Relaxed point defects in Mg3WN4 (Pmn21)

Each is one defect in a periodic cell, named by the atoms that it adds and removes. Nearby atoms may have rearranged, and its site needn't be the most stable one. Unless it was free, the lattice is the bulk crystal's, which may come from another functional.

N in place of one W atom (Mg24N33W7, charge -6, atomic moments summing to 0.7 μB), loosely relaxed in r2SCAN:
64
Lattice="6.7336 5.8209 -5.2435 6.7336 -5.8209 -5.2435 -6.7336 5.8209 -5.2435" pbc="T T T"
W 6.747 4.8 -13.185
N 5.145 4.01 -12.61
N 8.321 3.988 -12.588
N 3.438 6.809 -12.404
Mg 6.713 0.868 -10.657
W 10.118 0.982 -10.568
Mg 0.048 0.955 -10.513
W 3.321 1.036 -10.513
Mg 4.957 3.909 -10.522
Mg 8.424 3.876 -10.512
W 3.392 6.815 -10.527
Mg 1.771 9.739 -10.549
Mg 0 6.772 -10.361
N 8.61 1.922 -9.953
N 1.869 7.774 -9.989
N 1.772 1.878 -9.915
N 4.862 1.944 -9.948
N 3.366 5.071 -9.897
N 6.713 4.813 -9.812
N 0.028 10.611 -9.812
N 6.744 -0.878 -9.586
Mg 1.299 4.077 -9.367
N -1.376 3.93 -8.288
Mg 10.075 -0.927 -7.923
Mg -1.593 1.935 -7.911
Mg 5.109 1.924 -7.882
Mg 8.454 1.929 -7.879
W 6.795 4.839 -7.949
Mg -3.173 4.906 -7.884
Mg 1.65 7.737 -7.877
Mg -1.656 7.754 -7.856
Mg 3.409 -0.966 -7.838
Mg 1.725 1.896 -7.789
Mg 3.427 4.863 -7.783
N 8.4 -1.919 -7.577
W 6.806 -0.971 -7.52
N 5.11 -1.949 -7.424
N 0.022 0.757 -7.381
N 1.843 3.799 -7.417
N 8.372 3.988 -7.407
N -0.003 6.916 -7.392
N 6.788 0.979 -7.331
N 5.281 3.953 -7.324
N 3.424 0.955 -7.165
N 3.396 6.844 -7.175
N -3.408 6.841 -7.142
N -1.723 3.764 -6.96
N 6.814 -0.99 -5.481
Mg 1.533 3.991 -5.418
Mg -0.032 0.965 -5.291
W 3.336 1.005 -5.321
Mg 5.025 3.886 -5.258
Mg 5.102 -1.9 -5.095
Mg -1.614 3.957 -4.985
N 4.978 -4.042 -4.807
N 3.297 -0.769 -4.771
N 1.75 1.863 -4.795
N 3.379 5.014 -4.782
N -1.788 1.834 -4.659
N 4.865 1.922 -4.717
N -3.402 5.081 -4.663
Mg 1.689 1.965 -2.688
Mg -1.644 1.927 -2.593
N 0.045 0.799 -2.126

Mg in place of one N atom (Mg25N31W8, charge +3), loosely relaxed in r2SCAN:
64
Lattice="6.7336 5.8209 -5.2435 6.7336 -5.8209 -5.2435 -6.7336 5.8209 -5.2435" pbc="T T T"
W 6.735 4.737 -13.197
Mg 3.313 4.844 -13.033
N 5.154 3.882 -12.65
N 8.312 3.882 -12.645
N 3.366 6.782 -12.352
W 3.401 0.948 -10.549
Mg 6.736 0.913 -10.502
W 10.069 0.952 -10.547
Mg 5.053 3.886 -10.543
Mg 8.416 3.886 -10.541
W 3.336 6.787 -10.516
Mg 1.807 3.74 -10.409
Mg 1.917 9.766 -10.291
Mg 0.004 6.344 -10.153
N 4.944 1.887 -10.025
N 8.525 1.887 -10.022
N 3.365 4.995 -9.951
N 1.695 7.667 -10.012
N 1.816 1.762 -9.947
N 0.002 10.452 -9.837
N 6.734 4.776 -9.746
Mg 4.992 1.846 -7.962
Mg 8.475 1.846 -7.958
Mg -1.661 1.801 -7.859
Mg 1.664 1.8 -7.859
W 6.734 4.802 -7.902
Mg -1.692 7.691 -7.87
Mg 1.695 7.693 -7.87
Mg 3.419 -0.98 -7.792
W 6.734 -0.98 -7.806
W 0.002 4.715 -7.807
Mg 3.426 4.813 -7.845
N 0.002 6.52 -7.463
N 0.001 0.689 -7.37
N -1.573 3.844 -7.412
N 1.576 3.843 -7.412
N 5.212 -1.901 -7.222
N 8.255 -1.901 -7.221
N 6.734 0.834 -7.18
N 5.242 3.829 -7.218
N 8.226 3.83 -7.22
N -3.377 6.757 -7.158
N 3.378 6.757 -7.157
N 3.371 0.96 -7.109
Mg 6.727 2.688 -6.029
W 3.403 0.966 -5.273
Mg 6.734 -4.984 -5.245
Mg 4.928 -2.079 -5.168
Mg 0.002 0.902 -5.231
Mg -1.642 3.848 -5.219
Mg 1.644 3.849 -5.219
Mg 4.817 3.949 -5.031
N 5.043 1.848 -4.768
N 4.92 -4.057 -4.703
N 3.37 -0.825 -4.707
N -1.841 1.858 -4.709
N 1.847 1.859 -4.709
N -3.217 5.022 -4.654
N 3.215 5.026 -4.652
N 0.001 4.815 -4.427
Mg 3.31 -1.007 -2.604
Mg -1.658 1.904 -2.601
Mg 1.66 1.903 -2.601
N 0.001 0.754 -2.105

Mg in place of one N atom (Mg25N31W8, charge +5), loosely relaxed in r2SCAN:
64
Lattice="6.7336 5.8209 -5.2435 6.7336 -5.8209 -5.2435 -6.7336 5.8209 -5.2435" pbc="T T T"
W 6.735 4.892 -13.17
N 5.186 4.011 -12.575
N 8.286 4.013 -12.576
N 3.188 6.725 -12.354
Mg 2.032 3.743 -10.863
W 10.184 1.048 -10.526
W 3.284 1.05 -10.529
Mg 5.019 3.964 -10.484
Mg 8.448 3.967 -10.483
W 3.26 6.761 -10.515
Mg 1.666 9.729 -10.519
Mg 6.735 1.303 -10.404
N 4.834 1.937 -9.979
N 8.636 1.937 -9.978
N 1.678 1.973 -9.896
N 3.273 4.987 -9.935
N 1.766 7.728 -9.924
N 6.733 4.798 -9.804
N 0 10.623 -9.761
Mg 0.028 2.751 -8.796
W 6.732 -0.975 -8.133
Mg 3.305 -0.924 -7.966
Mg 10.169 -0.919 -7.959
W 6.732 4.802 -7.956
Mg 5.05 1.969 -7.919
Mg 8.416 1.968 -7.916
Mg -3.343 4.894 -7.837
Mg 3.339 4.891 -7.848
Mg -1.667 7.807 -7.834
Mg 1.672 7.807 -7.837
N 5.207 -1.893 -7.6
N 8.267 -1.894 -7.624
Mg -1.892 1.826 -7.612
N 6.735 0.744 -7.461
Mg 1.88 1.82 -7.503
N -0.004 0.943 -7.447
N -1.486 3.906 -7.368
N 1.485 3.905 -7.369
N 5.164 3.939 -7.365
N 8.299 3.939 -7.365
N 0.002 6.67 -7.268
N 3.561 0.889 -7.102
N -3.413 6.899 -7.126
N 3.413 6.894 -7.12
W -0.001 4.887 -6.85
Mg 4.709 -2.071 -5.598
Mg 6.736 -5.006 -5.386
Mg 6.736 1.27 -5.402
Mg -0.014 0.911 -5.299
W 3.482 0.937 -5.266
Mg 5.066 3.907 -5.276
Mg -1.911 3.796 -5.084
Mg 1.905 3.807 -5.056
N 1.849 1.803 -4.866
N -0.004 4.863 -4.866
N -1.855 1.803 -4.832
N -3.433 5.078 -4.773
N 3.436 5.08 -4.766
N 3.459 -0.834 -4.676
N 4.973 1.906 -4.675
N 5.061 -3.847 -4.643
Mg -1.64 1.832 -2.756
Mg 1.64 1.826 -2.772
N 0.001 0.777 -2.184

Mg in place of one N atom (Mg25N31W8, charge -1, atomic moments summing to 1.4 μB), loosely relaxed in r2SCAN:
64
Lattice="6.7336 5.8209 -5.2435 6.7336 -5.8209 -5.2435 -6.7336 5.8209 -5.2435" pbc="T T T"
W 6.91 4.327 -13.464
N 8.468 3.831 -12.56
N 5.179 4.044 -12.471
N 3.605 6.813 -12.372
Mg 5.783 6.026 -11.901
W 10.043 0.983 -10.597
Mg 1.768 9.669 -10.629
Mg 6.725 0.931 -10.464
W 3.381 0.979 -10.52
Mg 8.392 3.916 -10.489
W 3.369 6.785 -10.487
Mg 4.996 3.808 -10.393
Mg 1.661 3.899 -10.432
N 1.784 7.668 -10.091
N 0.036 10.544 -10.068
N 1.79 1.865 -10.016
N 4.928 1.833 -9.894
N 8.531 1.868 -9.94
N 3.339 4.996 -9.934
N -0.038 4.853 -9.79
N 6.676 4.844 -9.745
Mg -1.725 2.179 -8.142
Mg 1.608 7.702 -7.967
W 6.742 -0.965 -7.912
Mg 10.127 -0.968 -7.896
Mg 3.344 -0.903 -7.898
W -0.036 4.832 -7.92
Mg 3.309 4.811 -7.865
W 6.721 4.783 -7.866
Mg -1.582 7.842 -7.896
Mg 1.411 1.811 -7.847
Mg 5.006 1.902 -7.822
Mg 8.477 1.887 -7.838
N 5.165 -1.812 -7.364
N 6.739 0.829 -7.38
N 1.5 3.903 -7.359
N 5.117 3.915 -7.393
N 8.345 3.913 -7.444
N 8.302 -1.804 -7.285
N -1.628 4.03 -7.346
N -0.008 6.59 -7.314
N 3.258 6.759 -7.195
N 3.239 1.042 -7.141
N -3.275 6.874 -7.121
Mg 6.716 -4.922 -5.261
Mg 5.001 -1.828 -5.311
W 3.328 1.019 -5.278
Mg 6.709 0.965 -5.278
Mg -1.682 3.851 -5.259
Mg 1.692 3.887 -5.276
Mg 5.005 3.862 -5.322
N 4.882 -3.875 -4.944
N 4.923 1.858 -4.786
N -3.354 4.998 -4.763
N 3.333 -0.77 -4.717
N 3.37 5.023 -4.749
N -1.87 1.875 -4.582
N 1.922 1.991 -4.525
N 0.013 4.792 -4.523
Mg 0.089 1.147 -4.443
Mg 3.35 -0.856 -2.643
Mg -1.769 1.974 -2.452
Mg 1.762 2.018 -2.427
N 0.012 0.869 -2.237

Mg in place of one N atom (Mg25N31W8, charge -3), loosely relaxed in r2SCAN:
64
Lattice="6.7336 5.8209 -5.2435 6.7336 -5.8209 -5.2435 -6.7336 5.8209 -5.2435" pbc="T T T"
W 7.024 4.314 -13.554
Mg 3.411 4.872 -13.132
N 8.511 3.783 -12.547
N 5.187 4.017 -12.544
N 3.623 6.86 -12.449
Mg 5.789 6.01 -12.132
W 3.398 1.013 -10.554
W 10.004 0.982 -10.585
Mg 1.816 9.601 -10.602
Mg 6.723 0.957 -10.486
Mg 5.048 3.887 -10.459
Mg 8.369 3.907 -10.484
W 3.544 6.751 -10.498
Mg -0.014 0.899 -10.423
Mg 1.688 3.944 -10.445
N 1.847 7.571 -10.219
N 0.046 10.507 -10.191
N 1.818 1.91 -10.069
N 4.939 1.878 -9.928
N 8.505 1.868 -9.917
N 3.37 4.981 -9.881
N -0.031 4.867 -9.794
N 6.716 4.679 -9.549
Mg -1.736 2.224 -8.195
Mg 1.633 7.686 -8.073
Mg 3.32 -0.876 -7.901
W 6.736 -0.936 -7.916
Mg 1.383 1.788 -7.899
W -0.027 4.817 -7.916
Mg -1.556 7.869 -7.911
Mg 4.984 1.928 -7.845
Mg 8.501 1.896 -7.78
Mg 3.322 4.792 -7.834
W 6.73 4.746 -7.699
N 6.718 0.854 -7.396
N 8.407 3.904 -7.378
N 5.163 -1.761 -7.347
N 8.299 -1.784 -7.297
N 1.501 3.891 -7.338
N 5.084 3.888 -7.306
N -1.632 4.051 -7.32
N 0.009 6.585 -7.34
N 3.214 6.737 -7.175
N -3.271 6.887 -7.157
N 3.225 1.059 -7.144
Mg 4.999 -1.79 -5.311
W 3.277 1.011 -5.275
Mg 6.708 0.994 -5.29
Mg 4.977 3.844 -5.26
Mg 1.666 3.864 -5.256
Mg -1.697 3.878 -5.227
N 4.848 -3.84 -5.014
N 4.878 1.831 -4.777
N -3.363 5.039 -4.753
N 3.315 -0.779 -4.712
N 3.341 5.015 -4.735
Mg -0.036 1.007 -4.458
N 1.833 1.948 -4.536
N 0.002 4.822 -4.529
N -1.927 2 -4.404
Mg 3.342 -0.855 -2.634
Mg 1.722 2.012 -2.436
Mg -1.771 1.992 -2.326
N -0.002 0.863 -2.19

Mg in place of one N atom (Mg25N31W8, charge +2, atomic moments summing to 0.7 μB), loosely relaxed in r2SCAN:
64
Lattice="6.7336 5.8209 -5.2435 6.7336 -5.8209 -5.2435 -6.7336 5.8209 -5.2435" pbc="T T T"
W 6.734 4.738 -13.197
Mg 3.309 4.838 -13.023
N 5.156 3.884 -12.647
N 8.312 3.884 -12.644
N 3.372 6.784 -12.357
W 3.407 0.95 -10.552
Mg 6.734 0.89 -10.568
W 10.063 0.95 -10.552
Mg 0.001 0.845 -10.484
Mg 5.044 3.88 -10.543
Mg 8.426 3.88 -10.541
W 3.337 6.792 -10.52
Mg 1.729 3.759 -10.363
Mg 1.92 9.773 -10.292
N 1.822 1.752 -9.958
N 4.947 1.886 -10.02
N 8.522 1.886 -10.02
N 3.357 4.997 -9.967
Mg 0.003 6.359 -10.044
N 1.706 7.683 -10.019
N 0.001 10.452 -9.838
N 6.734 4.776 -9.749
Mg 4.996 1.839 -7.963
Mg 8.473 1.84 -7.962
Mg -1.659 1.824 -7.87
Mg 1.661 1.822 -7.871
W 0.002 4.637 -7.876
Mg 3.414 4.816 -7.858
W 6.734 4.803 -7.902
Mg -1.66 7.673 -7.865
Mg 1.661 7.674 -7.865
Mg 3.425 -0.984 -7.78
W 6.734 -0.978 -7.797
N 0 6.533 -7.464
N 0.001 0.69 -7.373
N -1.617 3.846 -7.39
N 1.619 3.845 -7.394
N 5.214 -1.902 -7.211
N 8.254 -1.902 -7.211
N 6.735 0.838 -7.172
N 5.244 3.831 -7.223
N 8.225 3.831 -7.224
N -3.375 6.759 -7.163
N 3.376 6.759 -7.162
N 3.364 0.963 -7.114
Mg 6.732 2.669 -6.029
W 3.4 0.971 -5.277
Mg 0.001 0.905 -5.234
Mg -1.639 3.852 -5.242
Mg 1.64 3.852 -5.242
Mg 5.008 -2.063 -5.119
Mg 4.815 3.952 -5.041
N 5.03 1.862 -4.775
N 4.912 -4.069 -4.713
N 3.379 -0.824 -4.723
N -1.837 1.856 -4.705
N 1.84 1.856 -4.706
N -3.213 5.024 -4.647
N 3.213 5.024 -4.647
N 0.001 4.81 -4.417
Mg 3.323 -1.006 -2.615
Mg -1.663 1.912 -2.595
Mg 1.664 1.912 -2.596
N 0.001 0.755 -2.105

Mg in place of one N atom (Mg25N31W8, charge +4, atomic moments summing to 0.3 μB), loosely relaxed in r2SCAN:
64
Lattice="6.7336 5.8209 -5.2435 6.7336 -5.8209 -5.2435 -6.7336 5.8209 -5.2435" pbc="T T T"
W 6.734 4.89 -13.171
N 5.188 4.002 -12.581
N 8.281 4.003 -12.582
N 3.208 6.73 -12.359
Mg 1.847 3.85 -10.818
W 3.281 1.058 -10.528
W 10.188 1.058 -10.529
Mg 5 3.949 -10.49
Mg 8.469 3.951 -10.491
W 3.269 6.758 -10.516
Mg 1.651 9.705 -10.522
Mg 6.734 1.291 -10.376
N 4.835 1.931 -9.966
N 8.634 1.931 -9.965
N 1.687 1.982 -9.9
N 3.273 4.982 -9.947
N 1.752 7.699 -9.937
N 6.734 4.792 -9.812
N 0 10.623 -9.763
Mg 0.018 2.885 -8.878
W 6.732 -0.978 -8.134
Mg 3.305 -0.931 -7.954
Mg 10.167 -0.927 -7.951
W 6.733 4.803 -7.961
Mg 5.055 1.965 -7.899
Mg 8.413 1.965 -7.897
Mg -3.34 4.894 -7.843
Mg 3.338 4.893 -7.85
Mg -1.666 7.798 -7.84
Mg 1.667 7.798 -7.843
N 8.284 -1.896 -7.661
N 5.187 -1.895 -7.646
Mg -1.867 1.83 -7.636
Mg 1.862 1.827 -7.577
N 6.735 0.751 -7.494
N -0.002 0.938 -7.453
N 5.165 3.944 -7.37
N 8.3 3.944 -7.37
N -1.499 3.908 -7.329
N 1.498 3.908 -7.329
N 0.001 6.682 -7.244
N 3.536 0.901 -7.112
N -3.403 6.889 -7.129
N 3.402 6.886 -7.128
W -0.001 4.893 -6.849
Mg 4.894 -1.966 -5.561
Mg 6.736 -4.996 -5.366
Mg -0.008 0.913 -5.3
W 3.471 0.934 -5.271
Mg 6.735 1.037 -5.332
Mg 5.082 3.884 -5.279
Mg -1.914 3.803 -5.067
Mg 1.912 3.811 -5.05
N -0.003 4.867 -4.865
N -1.851 1.803 -4.82
N 1.849 1.803 -4.843
N -3.452 5.083 -4.77
N 3.455 5.085 -4.767
N 5.052 -3.838 -4.655
N 3.461 -0.839 -4.695
N 4.985 1.879 -4.69
Mg 1.649 1.835 -2.751
Mg -1.649 1.839 -2.74
N 0.001 0.779 -2.178

Mg in place of one N atom (Mg25N31W8, charge -2, atomic moments summing to 0.8 μB), loosely relaxed in r2SCAN:
64
Lattice="6.7336 5.8209 -5.2435 6.7336 -5.8209 -5.2435 -6.7336 5.8209 -5.2435" pbc="T T T"
W 6.929 4.291 -13.496
N 8.49 3.788 -12.583
N 5.185 4.021 -12.538
N 3.628 6.857 -12.424
Mg 5.772 6.101 -12.132
W 10.015 0.977 -10.595
Mg 1.822 9.621 -10.601
W 3.383 1.012 -10.533
Mg 6.721 0.955 -10.472
Mg 8.394 3.891 -10.501
W 3.511 6.77 -10.482
Mg -0.027 0.887 -10.421
Mg 1.688 3.932 -10.439
Mg 5.048 3.882 -10.443
N 1.831 7.597 -10.179
N 0.057 10.49 -10.113
N 1.797 1.895 -10.03
N 4.929 1.879 -9.923
N 8.517 1.865 -9.923
N 3.375 4.988 -9.897
N -0.028 4.865 -9.788
N 6.731 4.701 -9.602
Mg -1.776 2.251 -8.217
Mg 1.633 7.667 -8.045
Mg 3.339 -0.896 -7.902
W 6.743 -0.945 -7.917
Mg 10.128 -0.941 -7.896
Mg 1.389 1.834 -7.87
W -0.029 4.828 -7.914
Mg -1.591 7.824 -7.909
Mg 4.99 1.912 -7.843
Mg 8.496 1.893 -7.789
W 6.739 4.747 -7.76
Mg 3.332 4.789 -7.844
N 5.169 -1.774 -7.354
N 6.726 0.846 -7.395
N 8.393 3.904 -7.38
N 8.305 -1.793 -7.294
N 1.505 3.91 -7.337
N 5.114 3.884 -7.327
N -1.634 4.059 -7.327
N 0 6.593 -7.329
N 3.228 6.731 -7.184
N 3.218 1.046 -7.149
N -3.292 6.888 -7.137
Mg 5.008 -1.789 -5.32
W 3.286 1.009 -5.282
Mg 6.712 0.982 -5.293
Mg 4.987 3.838 -5.284
Mg 1.678 3.871 -5.256
Mg -1.686 3.878 -5.234
N 4.856 -3.844 -5.022
N 4.887 1.831 -4.782
N -3.351 5.035 -4.752
N 3.317 -0.781 -4.719
N 3.362 5.014 -4.738
Mg -0.014 1.028 -4.476
N 1.849 1.949 -4.54
N 0.011 4.818 -4.528
N -1.912 1.986 -4.428
Mg 3.336 -0.847 -2.635
Mg 1.718 2.009 -2.44
Mg -1.762 1.984 -2.338
N 0.004 0.842 -2.193

Mg in place of one W atom (Mg25N32W7, charge -3, atomic moments summing to 0.7 μB), loosely relaxed in r2SCAN:
64
Lattice="6.7336 5.8209 -5.2435 6.7336 -5.8209 -5.2435 -6.7336 5.8209 -5.2435" pbc="T T T"
W 6.733 4.81 -13.172
N 5.158 3.959 -12.597
N 8.309 3.959 -12.597
N 3.373 6.788 -12.391
Mg 6.734 0.936 -10.604
W 3.372 0.979 -10.532
W 10.095 0.979 -10.532
Mg 5.045 3.876 -10.504
Mg 8.422 3.876 -10.504
W 3.398 6.817 -10.54
Mg 1.727 9.721 -10.498
Mg 1.714 3.883 -10.347
Mg 0 6.768 -10.347
N 1.803 1.822 -9.973
N 0 4.805 -10.014
N 3.421 5.035 -9.975
N 1.854 7.731 -9.985
N 4.909 1.891 -9.928
N 8.559 1.891 -9.928
N 6.733 4.817 -9.783
N 0 10.616 -9.792
Mg 3.391 -0.961 -7.859
W 6.733 -0.986 -7.859
Mg 10.077 -0.961 -7.859
Mg -1.672 1.956 -7.867
Mg 1.672 1.956 -7.867
Mg 0 4.839 -7.86
W 6.733 4.844 -7.921
Mg -3.332 4.866 -7.862
Mg 3.332 4.866 -7.862
Mg -1.642 7.727 -7.866
Mg 1.642 7.728 -7.867
Mg 5.054 1.928 -7.836
Mg 8.413 1.928 -7.837
N 0 0.766 -7.37
N -1.712 3.855 -7.393
N 1.712 3.855 -7.393
N 0 6.797 -7.367
N 5.171 -1.884 -7.295
N 8.296 -1.884 -7.296
N 6.733 0.815 -7.305
N 5.196 3.954 -7.342
N 8.271 3.954 -7.342
N 3.361 0.967 -7.147
N -3.389 6.844 -7.143
N 3.389 6.844 -7.143
Mg -1.671 3.901 -5.387
Mg 1.671 3.901 -5.387
Mg 0 0.953 -5.271
W 3.336 0.996 -5.297
Mg 5.006 3.9 -5.254
Mg 6.733 -4.882 -5.244
Mg 5.019 -1.938 -5.103
N 4.93 -3.998 -4.729
N 3.312 -0.786 -4.731
N -1.78 1.885 -4.715
N 1.78 1.884 -4.715
N 4.879 1.91 -4.741
N -3.349 5.015 -4.712
N 3.349 5.015 -4.712
N 0 4.819 -4.475
Mg -1.665 1.953 -2.621
Mg 1.665 1.953 -2.621
N 0 0.814 -2.106

W in place of one N atom (Mg24N31W9, charge +1), loosely relaxed in r2SCAN:
64
Lattice="6.7336 5.8209 -5.2435 6.7336 -5.8209 -5.2435 -6.7336 5.8209 -5.2435" pbc="T T T"
W 6.754 4.82 -13.175
Mg 3.452 4.917 -13.016
N 5.206 3.92 -12.607
N 8.306 3.925 -12.611
N 3.398 6.878 -12.459
Mg 1.72 3.893 -10.59
W 3.388 6.841 -10.605
Mg 0.001 0.915 -10.478
W 3.346 0.998 -10.508
W 10.156 0.997 -10.483
Mg 5.062 3.899 -10.539
Mg 8.447 3.879 -10.526
Mg 1.727 9.727 -10.507
Mg 6.577 1.132 -10.298
N 3.401 5.028 -10.125
N 8.543 1.836 -9.986
N 1.768 1.895 -9.992
N 1.82 7.705 -10.028
N 4.83 1.961 -9.885
N 0.061 4.8 -9.908
N 6.743 4.777 -9.781
N 0.01 10.616 -9.783
Mg 3.492 4.876 -8.063
W 6.728 -0.967 -7.988
W -0.166 4.902 -8.044
Mg 1.646 7.766 -7.956
Mg 3.348 -0.922 -7.873
Mg -1.624 1.97 -7.884
Mg 1.603 2.005 -7.866
Mg 8.416 1.957 -7.865
W 6.738 4.81 -7.924
Mg -1.671 7.745 -7.88
Mg 5.003 1.942 -7.805
N 5.175 -1.877 -7.456
N 8.33 -1.92 -7.509
N 0.003 0.79 -7.363
N 6.731 0.828 -7.435
N 8.303 3.95 -7.354
N -1.629 3.925 -7.347
N 5.193 3.924 -7.348
N -0.01 6.67 -7.248
N 3.288 1.038 -7.139
N -3.335 6.803 -7.113
N 3.293 6.759 -7.13
W 1.495 5.403 -6.314
Mg 5.083 -1.928 -5.331
Mg -0.006 0.904 -5.255
W 3.363 0.942 -5.285
Mg 6.752 0.944 -5.318
Mg -1.654 3.897 -5.286
Mg 5.046 3.873 -5.267
N 4.979 -3.916 -4.758
N 3.406 -0.855 -4.785
N -1.799 1.874 -4.74
N 4.925 1.853 -4.738
N -3.344 5.034 -4.712
N 3.372 4.991 -4.702
N 1.798 1.689 -4.582
N 0.144 4.861 -4.622
Mg 1.84 3.64 -4.435
Mg 3.366 -0.959 -2.655
Mg -1.7 1.909 -2.646
Mg 1.641 1.787 -2.474
N -0.062 0.765 -2.085

W in place of one N atom (Mg24N31W9, charge +3), loosely relaxed in r2SCAN:
64
Lattice="6.7336 5.8209 -5.2435 6.7336 -5.8209 -5.2435 -6.7336 5.8209 -5.2435" pbc="T T T"
W 6.739 4.813 -13.181
Mg 3.456 4.918 -13.033
N 5.193 3.896 -12.629
N 8.312 3.947 -12.617
N 3.415 6.876 -12.48
Mg 1.74 3.865 -10.617
Mg 5.048 3.894 -10.555
W 3.382 6.837 -10.625
W 3.373 0.988 -10.523
Mg 8.432 3.927 -10.527
Mg 1.717 9.761 -10.509
W 10.142 1.064 -10.441
N 3.376 5.031 -10.121
N 1.801 7.709 -10.082
N 1.773 1.875 -10.038
Mg 6.615 1.203 -9.898
N 8.557 1.909 -9.928
N 4.817 1.974 -9.86
N 0.078 4.797 -9.89
N 6.715 4.766 -9.769
N -0.011 10.624 -9.784
Mg 3.491 4.9 -8.073
W 6.76 -0.996 -8.005
W -0.083 4.747 -8.043
Mg 1.698 7.861 -8.03
Mg 3.357 -0.91 -7.878
Mg -1.608 1.946 -7.893
Mg 1.593 1.885 -7.932
W 6.709 4.81 -7.916
Mg -1.632 7.715 -7.887
Mg 4.942 1.976 -7.76
Mg 8.447 2.009 -7.79
N 5.207 -1.874 -7.478
N 8.338 -1.92 -7.53
N 6.722 0.825 -7.531
N -1.584 3.94 -7.364
N -0.019 0.772 -7.348
N 5.147 3.947 -7.325
N 8.293 3.988 -7.342
N 0.121 6.612 -7.218
N 3.267 1.026 -7.131
N 3.205 6.737 -7.093
N -3.284 6.785 -7.127
W 1.419 5.56 -6.282
Mg 5.087 -1.925 -5.353
Mg 6.741 0.946 -5.354
Mg 6.736 -4.919 -5.262
W 3.366 0.922 -5.281
Mg -1.672 3.894 -5.269
Mg 5.025 3.882 -5.251
Mg -0.027 0.889 -5.239
N 4.995 -3.907 -4.767
N 3.427 -0.872 -4.788
N 4.934 1.844 -4.753
N 3.246 5.023 -4.794
N -1.825 1.881 -4.734
N 0.177 4.847 -4.667
N -3.326 5.031 -4.71
N 1.794 1.643 -4.57
Mg 1.861 3.572 -4.473
Mg 3.362 -0.956 -2.672
Mg -1.708 1.896 -2.645
Mg 1.659 1.742 -2.461
N -0.082 0.77 -2.1

W in place of one N atom (Mg24N31W9, charge +5, atomic moments summing to 1.8 μB), loosely relaxed in r2SCAN:
64
Lattice="6.7336 5.8209 -5.2435 6.7336 -5.8209 -5.2435 -6.7336 5.8209 -5.2435" pbc="T T T"
W 6.734 4.847 -13.163
N 5.181 3.971 -12.588
N 8.288 3.972 -12.589
N 3.213 6.724 -12.36
Mg 1.744 3.965 -10.823
W 3.237 1.084 -10.509
W 10.233 1.084 -10.508
Mg 4.98 3.933 -10.509
Mg 8.489 3.933 -10.509
W 3.268 6.756 -10.518
Mg 1.649 9.689 -10.522
Mg 6.734 1.321 -10.373
N 4.801 1.914 -9.959
N 8.668 1.913 -9.959
N 3.28 4.984 -9.958
N 1.575 2.039 -9.869
N 1.752 7.686 -9.935
N 6.734 4.725 -9.813
N 0 10.61 -9.76
W 0.002 2.985 -8.958
W 6.734 -0.96 -8.165
W 6.734 4.775 -7.964
Mg 3.291 -0.927 -7.949
Mg 10.179 -0.927 -7.949
Mg 5.048 1.955 -7.883
Mg 8.421 1.955 -7.883
Mg 3.365 4.887 -7.872
Mg -1.687 7.795 -7.848
Mg 1.689 7.795 -7.848
N 5.184 -1.882 -7.7
N 8.285 -1.881 -7.703
N 6.734 0.753 -7.492
N 1.454 3.897 -7.45
N 0 0.865 -7.381
Mg -1.8 1.805 -7.424
Mg 1.801 1.804 -7.421
N -1.454 3.898 -7.448
N 5.164 3.931 -7.366
N 8.304 3.932 -7.366
N 0.001 6.724 -7.24
N 3.522 0.902 -7.116
N -3.429 6.888 -7.101
N 3.43 6.888 -7.101
W 0.001 4.937 -6.891
Mg 4.992 -1.856 -5.578
Mg 6.734 -5.053 -5.41
W 3.467 0.935 -5.274
Mg 6.735 1.003 -5.288
Mg 5.086 3.868 -5.279
Mg 0 0.86 -5.231
Mg -1.904 3.833 -5.003
Mg 1.905 3.833 -4.999
N -1.838 1.82 -4.868
N 1.839 1.82 -4.869
N 0 4.886 -4.911
N -3.465 5.108 -4.777
N 3.467 5.108 -4.777
N 3.454 -0.837 -4.714
N 4.983 1.865 -4.691
N 5.16 -3.781 -4.624
Mg -1.64 1.851 -2.763
Mg 1.641 1.851 -2.763
Mg 3.37 -0.934 -2.629
N 0.001 0.77 -2.217

W in place of one N atom (Mg24N31W9, charge +7), loosely relaxed in r2SCAN:
64
Lattice="6.7336 5.8209 -5.2435 6.7336 -5.8209 -5.2435 -6.7336 5.8209 -5.2435" pbc="T T T"
W 6.734 4.887 -13.227
N 5.204 4.046 -12.639
N 8.264 4.046 -12.639
N 3.196 6.739 -12.292
Mg 1.8 3.998 -10.681
W 3.29 1.029 -10.554
W 10.182 1.03 -10.555
Mg 6.734 1.051 -10.474
Mg 4.993 3.911 -10.545
Mg 8.475 3.911 -10.545
W 3.258 6.77 -10.456
Mg 1.709 9.668 -10.521
N 1.493 1.941 -9.989
N 4.824 1.885 -10.017
N 8.645 1.884 -10.019
N 6.734 4.677 -9.89
N 3.335 4.994 -9.9
N 1.771 7.709 -9.86
N 0.001 10.61 -9.803
W 0.001 2.366 -8.973
W 6.733 -0.948 -7.956
W 6.734 4.714 -8.049
Mg 3.365 -0.911 -7.926
Mg 10.104 -0.911 -7.927
Mg 5.073 1.92 -7.908
Mg 8.394 1.92 -7.91
W 0 4.913 -7.831
Mg 3.419 4.864 -7.85
Mg -1.687 7.821 -7.805
Mg 1.688 7.821 -7.806
N -0.001 1.087 -7.553
N 5.165 -1.874 -7.456
N 8.303 -1.874 -7.459
N -1.469 3.848 -7.53
N 1.47 3.849 -7.531
N 5.187 3.912 -7.365
N 8.28 3.912 -7.365
N 6.734 0.801 -7.328
N 0 6.674 -7.349
N -3.429 6.858 -7.13
N 3.429 6.858 -7.132
N 3.536 0.918 -7.046
Mg -1.842 1.914 -7.034
Mg 1.841 1.915 -7.037
Mg 6.734 -5.226 -5.741
Mg 4.935 -1.825 -5.435
Mg 6.734 1.226 -5.313
Mg 5.027 3.848 -5.278
W 3.484 0.944 -5.209
Mg -1.701 3.992 -5.079
Mg 1.702 3.99 -5.08
N -1.837 1.916 -4.894
N 1.843 1.913 -4.898
Mg 0.002 0.909 -4.85
N -3.412 5.092 -4.787
N 3.413 5.093 -4.789
N 5.241 -3.88 -4.742
N 3.399 -0.83 -4.654
N 4.966 1.89 -4.615
N 0.001 4.932 -4.571
Mg -1.683 1.969 -2.76
Mg 1.685 1.969 -2.763
Mg 3.316 -0.958 -2.604
N 0.001 0.776 -2.485
